Relaxed structures from a DFT study of CCHCHCHCC adsorbed on Al/Sc-terminated Al3Sc(111)

They can include metastable forms and reference structures, such as a clean host or a free molecule. Learned potentials proposed many of the starting structures, and made any amorphous part.

A slab (Al48C6H3Sc16), relaxed in rev-vdW-DF2 with the first 32 atoms held:
73
Lattice="11.5808 0 0 -5.7904 10.0292 0 0 0 25" pbc="T T F"
Sc 0 0 6
Al 2.895 0 6
Sc 5.79 0 6
Al 8.686 0 6
Al -1.448 2.507 6
Al 1.448 2.507 6
Al 4.343 2.507 6
Al 7.238 2.507 6
Sc -2.895 5.015 6
Al 0 5.015 6
Sc 2.895 5.015 6
Al 5.79 5.015 6
Al -4.343 7.522 6
Al -1.448 7.522 6
Al 1.448 7.522 6
Al 4.343 7.522 6
Al 1.448 0.836 8.364
Al 4.343 0.836 8.364
Al 7.238 0.836 8.364
Al 10.133 0.836 8.364
Sc 0 3.343 8.364
Al 2.895 3.343 8.364
Sc 5.79 3.343 8.364
Al 8.686 3.343 8.364
Al -1.448 5.85 8.364
Al 1.448 5.85 8.364
Al 4.343 5.85 8.364
Al 7.238 5.85 8.364
Sc -2.895 8.358 8.364
Al 0 8.358 8.364
Sc 2.895 8.358 8.364
Al 5.79 8.358 8.364
Al 5.795 1.719 10.736
Sc 8.67 1.661 10.7
Al 1.448 4.169 10.734
Sc 5.785 6.693 10.704
Al -1.469 9.201 10.713
Al 1.453 9.195 10.729
Al -0.014 1.717 10.784
Sc 2.895 1.676 10.752
Al -1.443 4.162 10.795
Al 4.359 4.185 10.75
Al 7.212 4.174 10.8
Al -2.892 6.708 10.793
Sc 0.012 6.684 10.811
Al 2.897 6.703 10.761
Al -4.319 9.185 10.768
Al 4.296 9.167 10.762
Sc 5.777 0.026 13
Sc 5.752 9.997 13.03
Al 4.472 2.54 13.106
Sc 2.881 5.032 13.134
Al 10.078 2.447 13.228
Al -0.039 4.895 13.223
Sc -2.883 5.046 13.179
Al 4.33 7.537 13.231
Al 7.183 7.546 13.229
Al -1.516 7.615 13.197
Al 1.46 7.607 13.239
Al 2.858 9.993 13.23
Al 7.231 2.514 13.265
Al 5.799 5.012 13.265
Al -2.93 9.969 13.263
Al 1.432 2.316 13.357
C 1.331 3.973 14.35
C -1.369 5.963 14.549
C -0.31 6.426 15.111
C 2.082 4.564 15.394
C 0.973 6.856 15.443
C 2.05 5.916 15.754
H 2.848 3.968 15.913
H 1.049 7.831 15.938
H 2.815 6.285 16.441

A slab (Al48C6H3Sc16), relaxed in rev-vdW-DF2 with the first 32 atoms held:
73
Lattice="11.5808 0 0 -5.7904 10.0292 0 0 0 25" pbc="T T F"
Sc 0 0 6
Al 2.895 0 6
Sc 5.79 0 6
Al 8.686 0 6
Al -1.448 2.507 6
Al 1.448 2.507 6
Al 4.343 2.507 6
Al 7.238 2.507 6
Sc -2.895 5.015 6
Al 0 5.015 6
Sc 2.895 5.015 6
Al 5.79 5.015 6
Al -4.343 7.522 6
Al -1.448 7.522 6
Al 1.448 7.522 6
Al 4.343 7.522 6
Al 1.448 0.836 8.364
Al 4.343 0.836 8.364
Al 7.238 0.836 8.364
Al 10.133 0.836 8.364
Sc 0 3.343 8.364
Al 2.895 3.343 8.364
Sc 5.79 3.343 8.364
Al 8.686 3.343 8.364
Al -1.448 5.85 8.364
Al 1.448 5.85 8.364
Al 4.343 5.85 8.364
Al 7.238 5.85 8.364
Sc -2.895 8.358 8.364
Al 0 8.358 8.364
Sc 2.895 8.358 8.364
Al 5.79 8.358 8.364
Sc 2.876 1.668 10.702
Al 7.27 4.144 10.694
Al 4.306 4.161 10.745
Sc -0.01 6.701 10.687
Al 4.34 9.195 10.707
Al 0 1.736 10.752
Al 5.789 1.706 10.792
Sc 8.705 1.651 10.765
Al -1.436 4.193 10.769
Al 1.418 4.182 10.816
Al -2.882 6.731 10.75
Al 2.877 6.695 10.775
Al -4.341 9.204 10.752
Al -1.5 9.186 10.772
Al 1.477 9.172 10.774
Sc 5.819 6.643 10.899
Al 5.72 4.545 13.039
Al 4.22 7.592 13.017
Sc -0.029 10.027 13.049
Sc 11.484 0.08 13.083
Sc 8.561 5.106 13.05
Al -1.433 2.68 13.168
Sc 2.952 5.059 13.197
Al -1.432 7.532 13.234
Al 1.345 7.547 13.229
Al -4.092 7.779 13.208
Al 2.864 0.073 13.281
Al 4.221 2.388 13.296
Al 7.273 2.467 13.327
Al 1.395 2.581 13.287
Al -0.038 5.048 13.269
C 5.999 6.526 13.316
Al 8.559 0.098 13.381
C 4.909 6.031 14.217
C 4.208 9.076 14.358
C 4.816 6.274 15.643
C 4.375 8.771 15.696
H 4.796 5.389 16.295
C 4.674 7.491 16.279
H 4.16 9.551 16.443
H 4.656 7.464 17.372

A slab (Al48C6H3Sc16), relaxed in rev-vdW-DF2 with the first 32 atoms held:
73
Lattice="11.5808 0 0 -5.7904 10.0292 0 0 0 25" pbc="T T F"
Sc 0 0 6
Al 2.895 0 6
Sc 5.79 0 6
Al 8.686 0 6
Al -1.448 2.507 6
Al 1.448 2.507 6
Al 4.343 2.507 6
Al 7.238 2.507 6
Sc -2.895 5.015 6
Al 0 5.015 6
Sc 2.895 5.015 6
Al 5.79 5.015 6
Al -4.343 7.522 6
Al -1.448 7.522 6
Al 1.448 7.522 6
Al 4.343 7.522 6
Al 1.448 0.836 8.364
Al 4.343 0.836 8.364
Al 7.238 0.836 8.364
Al 10.133 0.836 8.364
Sc 0 3.343 8.364
Al 2.895 3.343 8.364
Sc 5.79 3.343 8.364
Al 8.686 3.343 8.364
Al -1.448 5.85 8.364
Al 1.448 5.85 8.364
Al 4.343 5.85 8.364
Al 7.238 5.85 8.364
Sc -2.895 8.358 8.364
Al 0 8.358 8.364
Sc 2.895 8.358 8.364
Al 5.79 8.358 8.364
Sc 2.911 1.659 10.719
Al 5.789 1.706 10.742
Sc 8.676 1.702 10.7
Al -1.388 4.141 10.739
Al 7.223 4.175 10.727
Al -2.909 6.681 10.718
Al 2.844 6.663 10.66
Al -1.47 9.174 10.734
Al 4.37 9.254 10.701
Al 1.468 4.176 10.81
Al 4.365 4.151 10.751
Sc -0.038 6.674 10.759
Sc 5.726 6.674 10.835
Al 1.487 9.18 10.797
Al 0.024 1.688 10.858
Al -4.325 9.174 10.861
Al 3.808 7.84 12.902
Sc 5.74 0.035 13.029
Sc -2.793 4.984 13.001
Al 4.396 2.556 13.13
Sc 3.134 5.222 13.137
Al -1.454 2.541 13.162
Al 5.968 4.828 13.22
Al -4.172 7.451 13.216
Al 2.92 0.025 13.313
Al 8.533 0.156 13.309
Al 7.249 2.517 13.268
Al 0.102 4.939 13.267
Al -1.476 7.562 13.256
Sc 5.708 9.93 13.302
Al 1.632 2.612 13.415
Al 1.244 7.552 13.402
C 4.977 6.468 13.705
C 5.703 7.655 14.234
C 1.559 0.868 14.456
C 5.174 8.425 15.296
C 0.625 0.717 15.497
H 4.26 8.01 15.751
C 5.51 9.701 15.831
H 0.396 1.62 16.085
H 4.805 10.005 16.611

A slab (Al48C6H3Sc16), relaxed in rev-vdW-DF2 with the first 32 atoms held:
73
Lattice="11.5808 0 0 -5.7904 10.0292 0 0 0 25" pbc="T T F"
Sc 0 0 6
Al 2.895 0 6
Sc 5.79 0 6
Al 8.686 0 6
Al -1.448 2.507 6
Al 1.448 2.507 6
Al 4.343 2.507 6
Al 7.238 2.507 6
Sc -2.895 5.015 6
Al 0 5.015 6
Sc 2.895 5.015 6
Al 5.79 5.015 6
Al -4.343 7.522 6
Al -1.448 7.522 6
Al 1.448 7.522 6
Al 4.343 7.522 6
Al 1.448 0.836 8.364
Al 4.343 0.836 8.364
Al 7.238 0.836 8.364
Al 10.133 0.836 8.364
Sc 0 3.343 8.364
Al 2.895 3.343 8.364
Sc 5.79 3.343 8.364
Al 8.686 3.343 8.364
Al -1.448 5.85 8.364
Al 1.448 5.85 8.364
Al 4.343 5.85 8.364
Al 7.238 5.85 8.364
Sc -2.895 8.358 8.364
Al 0 8.358 8.364
Sc 2.895 8.358 8.364
Al 5.79 8.358 8.364
Sc 2.904 1.666 10.74
Sc 8.702 1.689 10.746
Al -1.421 4.163 10.721
Al 4.356 4.162 10.738
Sc -0.007 6.664 10.746
Sc 5.769 6.699 10.738
Al -4.322 9.191 10.738
Al 0.011 1.712 10.765
Al 5.79 1.692 10.754
Al 1.418 4.149 10.765
Al 7.195 4.184 10.788
Al -2.921 6.721 10.788
Al 2.88 6.713 10.768
Al -1.465 9.183 10.754
Al 1.483 9.173 10.757
Al 4.311 9.193 10.768
Sc 2.908 5.005 13.042
Sc -5.775 10.022 13.042
Sc 0.008 10.024 13.042
Al 7.16 2.431 13.112
Sc -2.83 4.977 13.111
Al -1.421 7.627 13.112
Al 1.469 2.495 13.247
Al 4.321 7.534 13.212
Al 10.178 2.423 13.32
Al 4.377 2.526 13.282
Al 0.096 5.017 13.319
Al 5.731 4.989 13.314
Al 1.482 7.532 13.293
Al -4.35 7.585 13.315
Al -2.894 9.989 13.282
Al 2.904 9.994 13.293
C -1.429 4.17 14.461
C 7.179 5.883 14.484
C 7.942 5.442 15.446
C -1.073 3.963 15.823
H -0.153 3.433 16.105
C 8.489 5.125 16.646
C -1.877 4.426 16.854
H 7.924 5.448 17.528
H -1.566 4.248 17.886

A slab (Al48C6H3Sc16), relaxed in rev-vdW-DF2 with the first 32 atoms held:
73
Lattice="11.5808 0 0 -5.7904 10.0292 0 0 0 25" pbc="T T F"
Sc 0 0 6
Al 2.895 0 6
Sc 5.79 0 6
Al 8.686 0 6
Al -1.448 2.507 6
Al 1.448 2.507 6
Al 4.343 2.507 6
Al 7.238 2.507 6
Sc -2.895 5.015 6
Al 0 5.015 6
Sc 2.895 5.015 6
Al 5.79 5.015 6
Al -4.343 7.522 6
Al -1.448 7.522 6
Al 1.448 7.522 6
Al 4.343 7.522 6
Al 1.448 0.836 8.364
Al 4.343 0.836 8.364
Al 7.238 0.836 8.364
Al 10.133 0.836 8.364
Sc 0 3.343 8.364
Al 2.895 3.343 8.364
Sc 5.79 3.343 8.364
Al 8.686 3.343 8.364
Al -1.448 5.85 8.364
Al 1.448 5.85 8.364
Al 4.343 5.85 8.364
Al 7.238 5.85 8.364
Sc -2.895 8.358 8.364
Al 0 8.358 8.364
Sc 2.895 8.358 8.364
Al 5.79 8.358 8.364
Sc 2.891 1.675 10.7
Sc 8.677 1.697 10.696
Al 4.341 4.172 10.742
Al 7.211 4.178 10.749
Al -2.895 6.709 10.744
Al 1.458 9.213 10.724
Al -0.004 1.698 10.785
Al 5.78 1.739 10.756
Al -1.425 4.161 10.754
Al 1.418 4.157 10.754
Sc 0.005 6.689 10.772
Al 2.874 6.729 10.759
Sc 5.77 6.686 10.781
Al -4.339 9.17 10.809
Al -1.472 9.184 10.764
Al 4.314 9.189 10.805
Sc 5.788 0.029 13.03
Sc 8.684 5.011 13.04
Al 8.622 0.047 13.129
Al 5.799 4.922 13.138
Sc 2.849 5.042 13.076
Al 2.949 0.067 13.17
Al -0.061 4.923 13.178
Al 1.395 7.607 13.223
Sc 5.79 10.021 13.168
Al -1.446 2.527 13.257
Al 1.415 2.524 13.255
Al 4.354 2.535 13.256
Al 7.219 2.525 13.255
Al -4.208 7.514 13.35
Al -1.459 7.55 13.269
Al 4.45 7.437 13.38
C 2.815 6.716 14.518
C 5.923 8.203 14.482
C 3.198 7.55 15.429
C 5.843 9.043 15.61
H -4.835 9.574 15.951
C 3.52 8.467 16.386
C 4.721 9.203 16.445
H 2.788 8.614 17.187
H 4.815 9.903 17.279
